Relaxed structures: P63/mmc MnAs(10-11) on Fm-3m Cu(110)

2 cells of MnAs(10-11) on 5 of Cu(110), with [1-210] along [001]; the film is strained by −3.5% and −4.5% in the plane and +4.4% along its normal. The learned potential PET-MAD placed the film on the substrate, for up to three pairs of terminations. DFT then relaxed up to 6 Å on each side of the interface, with the rest of the substrate held and the rest of the film rigid, and the same atoms of each slab alone.

The interface (20 As, 50 Cu and 20 Mn atoms), relaxed in r2SCAN+rVV10:
90
Lattice="0 3.5694 0 -12.6197 0 0 0 0 40.32" pbc="T T F"
Cu -11.354 1.783 7.269
Cu -8.83 1.783 7.269
Cu -6.306 1.783 7.269
Cu -3.782 1.783 7.269
Cu -1.258 1.783 7.269
Cu -12.616 3.568 8.404
Cu -10.092 3.568 8.404
Cu -7.568 3.568 8.404
Cu -5.044 3.568 8.404
Cu -2.52 3.568 8.404
Cu -11.353 1.785 9.702
Cu -8.829 1.785 9.702
Cu -6.305 1.785 9.702
Cu -3.781 1.785 9.702
Cu -1.257 1.785 9.702
Cu -12.618 0 10.937
Cu -10.094 0 10.937
Cu -7.57 0 10.937
Cu -5.046 0 10.937
Cu -2.523 0 10.937
Cu -11.358 1.785 12.175
Cu -8.834 1.785 12.175
Cu -6.31 1.785 12.175
Cu -3.786 1.785 12.175
Cu -1.262 1.785 12.175
Cu 0 0 13.401
Cu -7.563 3.568 13.441
Cu -5.049 3.568 13.45
Cu -10.089 0 13.45
Cu -2.533 0 13.455
Cu -11.342 1.785 14.68
Cu -8.825 1.783 14.689
Cu -6.304 1.782 14.719
Cu -3.79 1.783 14.714
Cu -1.275 1.785 14.674
Cu -12.617 0.002 15.829
Cu -7.56 3.565 15.933
Cu -2.523 0 15.996
Cu -10.092 3.568 15.981
Cu -5.051 3.565 15.963
Cu -11.335 1.789 17.211
Cu -8.902 1.779 17.201
Cu -3.722 1.78 17.244
Cu -1.264 1.79 17.191
Cu -6.301 1.777 17.34
Cu -0.009 0.01 18.18
Cu -7.731 3.558 18.313
Cu -4.878 3.561 18.383
Cu -2.437 0.007 18.626
Cu -10.207 3.569 18.615
Mn -12.499 1.802 19.782
Mn -6.319 0.089 20.25
As -2.205 1.84 20.549
As -8.671 0.033 20.608
Mn -3.807 0.063 21.025
Mn -10.23 1.815 21.201
As -11.919 0.028 21.427
As -5.431 1.86 21.62
Mn -7.826 1.834 22.447
Mn -1.539 0.046 22.491
As -3.743 0.052 23.735
As -10.032 1.829 23.743
Mn -11.785 0.045 24.019
Mn -5.487 1.836 24.111
As -7.226 0.05 24.221
As -0.898 1.83 24.242
Mn -9.41 0.048 25.421
Mn -3.1 1.833 25.421
As -11.63 0.048 26.645
As -5.321 1.833 26.645
Mn -7.027 0.048 26.889
Mn -0.717 1.833 26.889
As -2.423 0.048 27.134
As -8.733 1.833 27.134
Mn -4.643 0.048 28.357
Mn -10.953 1.833 28.357
As -6.864 0.048 29.58
As -0.554 1.833 29.58
Mn -2.26 0.048 29.825
Mn -8.57 1.833 29.825
As -10.276 0.048 30.07
As -3.966 1.833 30.07
Mn -12.497 0.048 31.293
Mn -6.187 1.833 31.293
As -2.098 0.048 32.516
As -8.407 1.833 32.516
Mn -10.114 0.048 32.761
Mn -3.804 1.833 32.761
As -5.51 0.048 33.006
As -11.82 1.833 33.006

The strained slab of P63/mmc MnAs(10-11) alone (20 As and 20 Mn atoms), relaxed in r2SCAN+rVV10:
40
Lattice="0 3.5694 0 -12.6197 0 0 0 0 26.88" pbc="T T F"
Mn -6.331 0.025 7.051
Mn -0.021 1.809 7.051
As -8.572 0.025 7.922
As -2.262 1.809 7.922
Mn -3.86 0.025 8.424
Mn -10.17 1.809 8.424
As -11.851 0.025 8.54
As -5.542 1.809 8.54
Mn -1.48 0.025 9.678
Mn -7.789 1.809 9.678
As -3.688 0.025 10.941
As -9.998 1.809 10.941
Mn -11.755 0.025 11.175
Mn -5.445 1.809 11.175
As -7.177 0.025 11.404
As -0.867 1.809 11.404
Mn -9.381 0.025 12.584
Mn -3.071 1.809 12.584
As -11.601 0.025 13.807
As -5.292 1.809 13.807
Mn -6.997 0.025 14.052
Mn -0.688 1.809 14.052
As -2.394 0.025 14.296
As -8.704 1.809 14.296
Mn -4.614 0.025 15.52
Mn -10.924 1.809 15.52
As -6.835 0.025 16.743
As -0.525 1.809 16.743
Mn -2.231 0.025 16.988
Mn -8.541 1.809 16.988
As -10.247 0.025 17.232
As -3.937 1.809 17.232
Mn -12.468 0.025 18.456
Mn -6.158 1.809 18.456
As -2.068 0.025 19.679
As -8.378 1.809 19.679
Mn -10.084 0.025 19.924
Mn -3.775 1.809 19.924
As -5.481 0.025 20.168
As -11.79 1.809 20.168

The interface (20 As, 50 Cu and 20 Mn atoms), relaxed in r2SCAN+rVV10:
90
Lattice="0 3.5694 0 -12.6197 0 0 0 0 40.32" pbc="T T F"
Cu -11.354 1.783 6.935
Cu -8.83 1.783 6.935
Cu -6.306 1.783 6.935
Cu -3.782 1.783 6.935
Cu -1.258 1.783 6.935
Cu -12.616 3.568 8.07
Cu -10.092 3.568 8.07
Cu -7.568 3.568 8.07
Cu -5.044 3.568 8.07
Cu -2.52 3.568 8.07
Cu -11.353 1.785 9.368
Cu -8.829 1.785 9.368
Cu -6.305 1.785 9.368
Cu -3.781 1.785 9.368
Cu -1.257 1.785 9.368
Cu -12.618 0 10.603
Cu -10.094 0 10.603
Cu -7.57 0 10.603
Cu -5.046 0 10.603
Cu -2.523 0 10.603
Cu -11.358 1.785 11.841
Cu -8.834 1.785 11.841
Cu -6.31 1.785 11.841
Cu -3.786 1.785 11.841
Cu -1.262 1.785 11.841
Cu -10.098 0 13.073
Cu -7.565 3.569 13.116
Cu -5.046 3.568 13.107
Cu -2.534 3.569 13.127
Cu -0.015 3.569 13.12
Cu -11.378 1.785 14.331
Cu -8.829 1.784 14.326
Cu -6.313 1.783 14.364
Cu -3.79 1.783 14.382
Cu -1.284 1.783 14.384
Cu -10.109 3.569 15.516
Cu -7.576 3.567 15.649
Cu -5.068 3.566 15.609
Cu -0.033 3.568 15.642
Cu -2.544 3.566 15.679
Cu -11.424 1.782 16.829
Cu -8.839 1.783 16.82
Cu -6.36 1.781 16.897
Cu -3.791 1.779 16.917
Cu -1.273 1.782 16.949
Cu -10.114 0 17.857
Cu -5.103 3.559 18.047
Cu -12.615 3.563 18.205
Cu -7.664 3.564 18.23
Cu -2.572 3.568 18.202
As -4.409 1.758 19.64
As -10.641 3.532 20.045
As -7.87 1.752 20.121
Mn -12.384 1.751 20.294
Mn -6.181 3.536 20.335
As -1.411 3.534 20.285
Mn -3.607 3.536 21.408
Mn -9.915 1.746 21.588
As -5.767 3.531 22.748
As -12.124 1.748 22.785
Mn -7.519 1.745 22.893
Mn -1.257 3.533 22.961
As -3.005 1.749 23.18
As -9.256 3.531 23.236
Mn -5.188 1.746 24.426
Mn -11.489 3.531 24.429
As -7.415 1.746 25.596
As -1.105 3.531 25.596
Mn -2.812 1.746 25.841
Mn -9.121 3.531 25.841
As -10.827 1.746 26.086
As -4.518 3.531 26.086
Mn -0.428 1.746 27.309
Mn -6.738 3.531 27.309
As -2.649 1.746 28.532
As -8.959 3.531 28.532
Mn -10.665 1.746 28.777
Mn -4.355 3.531 28.777
As -6.061 1.746 29.022
As -12.371 3.531 29.022
Mn -8.282 1.746 30.245
Mn -1.972 3.531 30.245
As -10.502 1.746 31.468
As -4.192 3.531 31.468
Mn -5.898 1.746 31.713
Mn -12.208 3.531 31.713
As -1.295 1.746 31.957
As -7.604 3.531 31.957
Mn -3.515 1.746 33.181
Mn -9.825 3.531 33.181

The strained slab of P63/mmc MnAs(10-11) alone (20 As and 20 Mn atoms), relaxed in r2SCAN+rVV10:
40
Lattice="0 3.5694 0 -12.6197 0 0 0 0 26.88" pbc="T T F"
As -11.704 0.052 6.842
As -5.394 1.836 6.842
Mn -7.151 0.052 7.257
Mn -0.841 1.836 7.257
As -2.488 0.052 7.374
As -8.798 1.836 7.374
Mn -4.678 0.052 8.477
Mn -10.988 1.836 8.477
As -6.864 0.051 9.756
As -0.554 1.836 9.756
Mn -2.284 0.052 9.944
Mn -8.594 1.836 9.944
As -10.342 0.052 10.195
As -4.032 1.836 10.195
Mn -12.545 0.052 11.427
Mn -6.235 1.836 11.427
As -2.153 0.052 12.584
As -8.463 1.836 12.584
Mn -10.169 0.052 12.828
Mn -3.859 1.836 12.828
As -5.565 0.052 13.073
As -11.875 1.836 13.073
Mn -7.786 0.052 14.296
Mn -1.476 1.836 14.296
As -10.006 0.052 15.52
As -3.696 1.836 15.52
Mn -5.402 0.052 15.764
Mn -11.712 1.836 15.764
As -0.799 0.052 16.009
As -7.109 1.836 16.009
Mn -3.019 0.052 17.232
Mn -9.329 1.836 17.232
As -5.24 0.052 18.456
As -11.55 1.836 18.456
Mn -0.636 0.052 18.7
Mn -6.946 1.836 18.7
As -8.652 0.052 18.945
As -2.342 1.836 18.945
Mn -10.873 0.052 20.168
Mn -4.563 1.836 20.168
